Relaxed structures: Pm-3m SrTiO3(100) on C2/c Ta2O5(110)

5 cells of SrTiO3(100) on 2 of Ta2O5(110), with [011] along [001]; the film is strained by +0.4% and −4.1% in the plane and +1.4% along its normal. The learned potential PET-MAD placed the film on the substrate, for up to three pairs of terminations. DFT then relaxed up to 6 Å on each side of the interface, with the rest of the substrate held and the rest of the film rigid, and the same atoms of each slab alone.

The strained slab of Pm-3m SrTiO3(100) alone (75 O, 25 Sr and 25 Ti atoms), relaxed in r2SCAN+rVV10:
125
Lattice="5.5109 0 0 2.3409 13.3096 0 0 0 32" pbc="T T F"
O 3.395 0.782 7.077
O 6.072 3.441 7.087
O 3.231 6.105 7.075
O 5.903 8.766 7.082
O 3.067 11.427 7.083
O 0.632 0.793 7.261
Ti 4.631 2.194 7.268
O 3.309 3.458 7.259
Ti 1.795 4.858 7.269
O 5.979 6.118 7.264
Ti 4.465 7.519 7.269
O 3.14 8.78 7.26
Ti 7.139 10.18 7.269
O 5.814 11.443 7.262
Ti 4.301 12.843 7.269
Sr 1.898 2.177 9.039
Sr 4.575 4.835 9.044
Sr 1.734 7.5 9.043
Sr 4.406 10.162 9.043
Sr 7.081 12.821 9.042
O 4.696 2.143 9.135
O 1.87 4.811 9.135
O 4.531 7.469 9.135
O 7.208 10.131 9.135
O 4.372 12.797 9.135
O 3.436 0.742 11.109
O 0.658 0.848 11.122
Ti 4.647 2.181 11.125
O 3.247 3.431 11.123
O 6.018 3.485 11.101
Ti 1.81 4.845 11.125
O 3.245 6.09 11.109
O 5.98 6.148 11.122
Ti 4.487 7.507 11.125
O 3.129 8.8 11.123
O 5.904 8.762 11.105
Ti 7.151 10.169 11.125
O 5.76 11.424 11.123
O 3.022 11.466 11.103
Ti 4.322 12.833 11.125
Sr 1.928 2.159 13.079
O 4.683 2.159 13.079
O 1.845 4.821 13.079
Sr 4.6 4.821 13.079
Sr 1.762 7.483 13.079
O 4.517 7.483 13.079
Sr 4.434 10.145 13.079
O 7.19 10.145 13.079
O 4.352 12.806 13.079
Sr 7.107 12.806 13.079
O 0.592 0.828 15.056
O 3.347 0.828 15.056
Ti 4.683 2.159 15.056
O 3.264 3.49 15.056
O 6.019 3.49 15.056
Ti 1.845 4.821 15.056
O 3.181 6.152 15.056
O 5.937 6.152 15.056
Ti 4.517 7.483 15.056
O 3.098 8.813 15.056
O 5.854 8.813 15.056
Ti 7.19 10.145 15.056
O 3.015 11.476 15.056
O 5.771 11.476 15.056
Ti 4.352 12.806 15.056
Sr 1.928 2.159 17.034
O 4.683 2.159 17.034
O 1.845 4.821 17.034
Sr 4.6 4.821 17.034
Sr 1.762 7.483 17.034
O 4.517 7.483 17.034
Sr 4.434 10.145 17.034
O 7.19 10.145 17.034
O 4.352 12.806 17.034
Sr 7.107 12.806 17.034
O 0.592 0.828 19.012
O 3.347 0.828 19.012
Ti 4.683 2.159 19.012
O 3.264 3.49 19.012
O 6.019 3.49 19.012
Ti 1.845 4.821 19.012
O 3.181 6.152 19.012
O 5.937 6.152 19.012
Ti 4.517 7.483 19.012
O 3.098 8.813 19.012
O 5.854 8.813 19.012
Ti 7.19 10.145 19.012
O 3.015 11.476 19.012
O 5.771 11.476 19.012
Ti 4.352 12.806 19.012
Sr 1.931 2.159 20.937
Sr 4.604 4.821 20.937
Sr 1.766 7.483 20.937
Sr 4.438 10.145 20.937
Sr 7.111 12.807 20.937
O 4.683 2.158 20.971
O 1.845 4.82 20.971
O 4.517 7.482 20.971
O 7.19 10.144 20.971
O 4.351 12.806 20.971
O 3.346 0.829 22.95
O 6.019 3.491 22.95
O 3.18 6.152 22.95
O 5.853 8.814 22.95
O 3.015 11.476 22.95
O 0.591 0.828 22.963
Ti 4.69 2.156 22.998
O 3.263 3.49 22.963
Ti 1.851 4.818 22.998
O 5.936 6.151 22.963
Ti 4.524 7.48 22.998
O 3.098 8.813 22.963
Ti 7.196 10.142 22.998
O 5.77 11.475 22.963
Ti 4.358 12.804 22.998
Sr 1.936 2.159 24.745
Sr 4.609 4.821 24.745
Sr 1.77 7.483 24.745
Sr 4.443 10.145 24.745
Sr 7.115 12.806 24.745
O 4.682 2.158 24.927
O 1.844 4.82 24.927
O 4.516 7.482 24.927
O 7.189 10.144 24.927
O 4.351 12.806 24.927

The interface (155 O, 25 Sr, 32 Ta and 25 Ti atoms), relaxed in r2SCAN+rVV10:
237
Lattice="5.5109 0 0 2.3409 13.3096 0 0 0 50.4" pbc="T T F"
O 6.576 6.513 6.579
O 4.991 13.168 6.579
O 2.091 3.45 6.712
O 6.016 10.105 6.712
Ta 2.144 1.623 7.226
Ta 6.07 8.278 7.226
O 5.141 3.926 7.633
O 3.556 10.581 7.633
O 0.434 1.407 7.732
O 4.36 8.062 7.732
Ta 1.289 5.003 7.822
Ta 5.215 11.658 7.822
O 3.337 1.763 8.589
O 1.752 8.418 8.589
O 2.851 5.627 8.669
O 6.777 12.282 8.669
Ta 4.984 2.69 9.055
O 5.647 5.959 9.146
Ta 3.399 9.345 9.055
O 4.062 12.613 9.146
O 1.294 3.523 9.481
O 5.22 10.177 9.481
O 4.011 3.858 10.215
Ta 4.089 6.007 10.19
O 2.426 10.512 10.215
Ta 2.504 12.662 10.19
O 5.396 1.186 10.293
O 3.811 7.841 10.293
O 2.562 1.565 11.213
O 6.488 8.22 11.213
Ta 2.196 3.437 11.259
O 2.304 5.546 11.311
Ta 6.122 10.092 11.259
O 6.23 12.2 11.311
O 5.046 5.787 11.991
O 3.461 12.442 11.991
O 0.659 3.413 12.251
O 4.585 10.068 12.251
Ta 2.908 0.199 12.477
Ta 1.323 6.854 12.477
O 3.414 3.611 12.76
O 1.829 10.266 12.76
O 4.437 0.906 13.229
O 2.852 7.561 13.229
Ta 4.943 4.319 13.513
Ta 3.358 10.973 13.513
O 1.682 1.105 13.738
O 5.608 7.76 13.738
O 1.221 5.385 13.998
O 5.146 12.04 13.998
O 3.976 5.638 14.646
O 2.391 12.293 14.646
Ta 5.664 1.094 14.771
O 5.304 2.971 14.82
Ta 4.079 7.749 14.771
O 3.719 9.626 14.82
O 2.548 3.305 15.677
Ta 2.188 5.182 15.726
O 6.474 9.96 15.677
Ta 6.114 11.837 15.726
O 3.876 0.638 15.85
O 2.291 7.293 15.85
O 1.12 0.891 16.498
O 5.046 7.546 16.498
O 6.17 5.171 16.758
O 4.585 11.826 16.758
Ta 2.908 1.957 16.984
Ta 6.834 8.612 16.984
O 3.414 5.37 17.267
O 7.34 12.024 17.267
O 4.437 2.665 17.736
O 2.852 9.319 17.736
Ta 4.943 6.077 18.02
Ta 3.358 12.732 18.02
O 1.682 2.863 18.245
O 5.608 9.518 18.245
O 2.806 0.489 18.505
O 6.731 7.144 18.505
O 3.975 7.389 19.15
O 5.539 0.738 19.176
Ta 5.655 2.848 19.261
O 5.268 4.715 19.309
Ta 4.081 9.526 19.26
O 3.703 11.393 19.324
Ta 2.231 6.845 20.22
Ta 3.77 0.227 20.281
O 2.425 5.002 20.296
O 2.305 9.075 20.311
O 6.409 11.703 20.341
O 3.831 2.433 20.374
O 5.027 9.414 20.997
O 1.009 2.732 21.053
O 6.138 6.883 21.174
O 2.194 0.289 21.269
Ta 2.829 3.527 21.568
Ta 6.935 10.214 21.556
O 3.382 7.188 21.734
O 4.97 0.53 21.805
O 4.345 4.504 22.177
O 2.982 11.024 22.254
Ta 5.016 7.826 22.426
Ta 1.031 1.149 22.622
O 2.671 2.244 22.95
O 6.699 8.871 22.856
O 5.979 11.332 23.138
O 1.774 4.704 23.26
Ta 5.501 4.525 23.636
O 5.612 2.542 23.742
O 4.206 9.123 23.711
Ta 4.274 11.066 23.656
O 5.213 6.545 23.812
O 3.732 13.037 23.876
O 5 4.653 25.503
O 4.335 10.884 25.596
Sr 4.633 7.847 25.848
O 1.962 7.819 25.905
Sr 7.189 10.544 25.918
Sr 2.186 5.067 25.953
Sr 4.828 2.298 26.067
O 2.116 2.484 26.109
O 7.196 13.094 26.105
Sr 4.47 13.275 26.186
O 3.476 6.515 27.745
Ti 1.901 7.81 27.687
O 5.868 9.085 27.724
O 6.185 6.364 27.764
O 3.153 9.244 27.826
Ti 2.074 2.505 27.928
O 3.423 3.881 27.924
O 5.955 11.692 27.936
Ti 7.24 13.117 27.937
O 6.142 3.793 28.027
Ti 4.805 5.128 28.049
Ti 4.53 10.488 28.046
O 3.227 11.842 28.034
O 3.486 1.136 28.084
O 0.727 1.157 28.052
Sr 2.007 5.167 29.933
O 4.754 5.219 29.898
O 1.905 7.799 29.906
Sr 4.66 7.809 29.906
O 4.596 10.396 29.902
Sr 7.328 10.444 29.931
Sr 4.838 2.429 29.956
O 2.102 2.531 29.988
O 7.233 13.078 29.988
Sr 4.49 13.184 29.973
O 0.741 1.151 31.907
O 3.497 1.151 31.907
Ti 2.078 2.482 31.907
O 3.414 3.813 31.907
O 6.169 3.813 31.907
Ti 4.75 5.144 31.907
O 3.331 6.474 31.907
O 6.086 6.474 31.907
Ti 1.912 7.805 31.907
O 3.248 9.136 31.907
O 6.003 9.136 31.907
Ti 4.584 10.467 31.907
O 3.165 11.798 31.907
O 5.92 11.798 31.907
Ti 7.257 13.129 31.907
O 2.078 2.482 33.885
Sr 4.833 2.482 33.885
Sr 1.995 5.144 33.885
O 4.75 5.144 33.885
O 1.912 7.805 33.885
Sr 4.667 7.805 33.885
O 4.584 10.467 33.885
Sr 7.34 10.467 33.885
Sr 4.501 13.129 33.885
O 7.257 13.129 33.885
O 0.741 1.151 35.863
O 3.497 1.151 35.863
Ti 2.078 2.482 35.863
O 3.414 3.813 35.863
O 6.169 3.813 35.863
Ti 4.75 5.144 35.863
O 3.331 6.474 35.863
O 6.086 6.474 35.863
Ti 1.912 7.805 35.863
O 3.248 9.136 35.863
O 6.003 9.136 35.863
Ti 4.584 10.467 35.863
O 3.165 11.798 35.863
O 5.92 11.798 35.863
Ti 7.257 13.129 35.863
O 2.078 2.482 37.841
Sr 4.833 2.482 37.841
Sr 1.995 5.144 37.841
O 4.75 5.144 37.841
O 1.912 7.805 37.841
Sr 4.667 7.805 37.841
O 4.584 10.467 37.841
Sr 7.34 10.467 37.841
Sr 4.501 13.129 37.841
O 7.257 13.129 37.841
O 0.786 1.104 39.815
O 3.52 1.125 39.795
Ti 2.044 2.51 39.788
O 0.682 3.787 39.795
O 3.458 3.766 39.815
Ti 4.716 5.172 39.788
O 3.354 6.449 39.795
O 6.131 6.428 39.815
Ti 1.878 7.834 39.788
O 3.292 9.09 39.815
O 6.027 9.111 39.795
Ti 4.551 10.496 39.788
O 3.189 11.773 39.795
O 5.965 11.752 39.815
Ti 7.223 13.158 39.788
O 2.097 2.466 41.775
O 4.769 5.128 41.775
O 1.931 7.79 41.775
O 4.603 10.452 41.775
O 7.276 13.114 41.775
Sr 4.805 2.502 41.858
Sr 1.966 5.164 41.858
Sr 4.639 7.826 41.858
Sr 7.311 10.488 41.858
Sr 4.473 13.15 41.858
Ti 2.025 2.52 43.641
Ti 4.697 5.182 43.641
Ti 1.859 7.843 43.641
Ti 4.532 10.505 43.641
Ti 7.204 13.167 43.641
O 3.542 1.119 43.658
O 0.704 3.781 43.658
O 3.376 6.443 43.658
O 6.049 9.105 43.658
O 3.21 11.767 43.658
O 0.794 1.104 43.844
O 3.466 3.766 43.844
O 6.139 6.428 43.844
O 3.301 9.089 43.844
O 5.973 11.751 43.844

The strained slab of Pm-3m SrTiO3(100) alone (75 O, 25 Sr and 25 Ti atoms), relaxed in r2SCAN+rVV10:
125
Lattice="5.5109 0 0 2.3409 13.3096 0 0 0 32" pbc="T T F"
O 2.082 2.481 7.068
O 4.755 5.143 7.068
O 1.916 7.805 7.068
O 4.589 10.467 7.068
O 7.261 13.129 7.068
Sr 4.837 2.482 7.252
Sr 1.998 5.144 7.252
Sr 4.671 7.806 7.252
Sr 7.343 10.468 7.252
Sr 4.505 13.13 7.252
O 0.747 1.148 9.048
O 3.501 1.149 9.037
Ti 2.08 2.482 9
O 3.42 3.81 9.048
O 6.174 3.811 9.037
Ti 4.753 5.144 9
O 3.336 6.473 9.037
O 6.092 6.472 9.048
Ti 1.915 7.806 9
O 3.254 9.134 9.048
O 6.008 9.135 9.037
Ti 4.587 10.468 9
O 3.17 11.797 9.037
O 5.926 11.796 9.048
Ti 7.26 13.13 9
O 2.082 2.481 11.023
O 4.754 5.143 11.023
O 1.916 7.805 11.023
O 4.588 10.467 11.023
O 7.261 13.129 11.023
Sr 4.837 2.482 11.059
Sr 1.998 5.144 11.059
Sr 4.671 7.806 11.059
Sr 7.344 10.468 11.059
Sr 4.505 13.13 11.059
O 0.745 1.151 12.988
O 3.5 1.151 12.988
Ti 2.081 2.482 12.988
O 3.417 3.813 12.988
O 6.173 3.813 12.988
Ti 4.754 5.144 12.988
O 3.334 6.475 12.988
O 6.09 6.475 12.988
Ti 1.915 7.806 12.988
O 3.252 9.137 12.988
O 6.007 9.137 12.988
Ti 4.588 10.467 12.988
O 3.169 11.799 12.988
O 5.924 11.799 12.988
Ti 7.26 13.13 12.988
O 2.081 2.482 14.966
Sr 4.837 2.482 14.966
Sr 1.998 5.144 14.966
O 4.754 5.144 14.966
O 1.915 7.806 14.966
Sr 4.671 7.806 14.966
O 4.588 10.467 14.966
Sr 7.343 10.467 14.966
Sr 4.505 13.13 14.966
O 7.26 13.13 14.966
O 0.745 1.151 16.944
O 3.5 1.151 16.944
Ti 2.081 2.482 16.944
O 3.417 3.813 16.944
O 6.173 3.813 16.944
Ti 4.754 5.144 16.944
O 3.334 6.475 16.944
O 6.09 6.475 16.944
Ti 1.915 7.806 16.944
O 3.252 9.137 16.944
O 6.007 9.137 16.944
Ti 4.588 10.467 16.944
O 3.169 11.799 16.944
O 5.924 11.799 16.944
Ti 7.26 13.13 16.944
O 2.081 2.482 18.922
Sr 4.837 2.482 18.922
Sr 1.998 5.144 18.922
O 4.754 5.144 18.922
O 1.915 7.806 18.922
Sr 4.671 7.806 18.922
O 4.588 10.467 18.922
Sr 7.343 10.467 18.922
Sr 4.505 13.13 18.922
O 7.26 13.13 18.922
O 0.789 1.104 20.896
O 3.524 1.125 20.877
Ti 2.048 2.51 20.869
O 0.685 3.788 20.877
O 3.462 3.766 20.896
Ti 4.72 5.172 20.869
O 3.358 6.449 20.877
O 6.134 6.428 20.896
Ti 1.882 7.834 20.869
O 3.296 9.09 20.896
O 6.03 9.111 20.877
Ti 4.554 10.496 20.869
O 3.192 11.773 20.877
O 5.968 11.752 20.896
Ti 7.227 13.158 20.869
O 2.1 2.467 22.857
Sr 4.808 2.502 22.939
O 4.773 5.128 22.857
Sr 1.97 5.164 22.939
O 1.934 7.79 22.857
Sr 4.643 7.826 22.939
O 4.607 10.452 22.857
Sr 7.315 10.488 22.939
O 7.279 13.114 22.857
Sr 4.477 13.15 22.939
O 3.546 1.119 24.74
Ti 2.029 2.52 24.722
O 0.707 3.781 24.74
Ti 4.701 5.182 24.722
O 3.38 6.443 24.74
Ti 1.863 7.844 24.722
O 6.052 9.105 24.74
Ti 4.535 10.506 24.722
O 3.214 11.767 24.74
Ti 7.208 13.168 24.722
O 0.798 1.104 24.926
O 3.47 3.766 24.926
O 6.143 6.428 24.926
O 3.304 9.09 24.926
O 5.977 11.752 24.926
